Relaxed crystal structures

LiAlCl4 (Pmn21), relaxed in r2SCAN:
{"group": "Pmn2_1", "cell": {"a": 7.507, "b": 6.768, "c": 6.161}, "sites": [["Al", "2a", 0, 0.8275, 0], ["Li", "2a", 0, 0.1597, 0.4933], ["Cl", "4b", 0.2324, 0.6737, 0.8855], ["Cl", "2a", 0, 0.1272, 0.8828], ["Cl", "2a", 0, 0.8318, 0.3492]]}
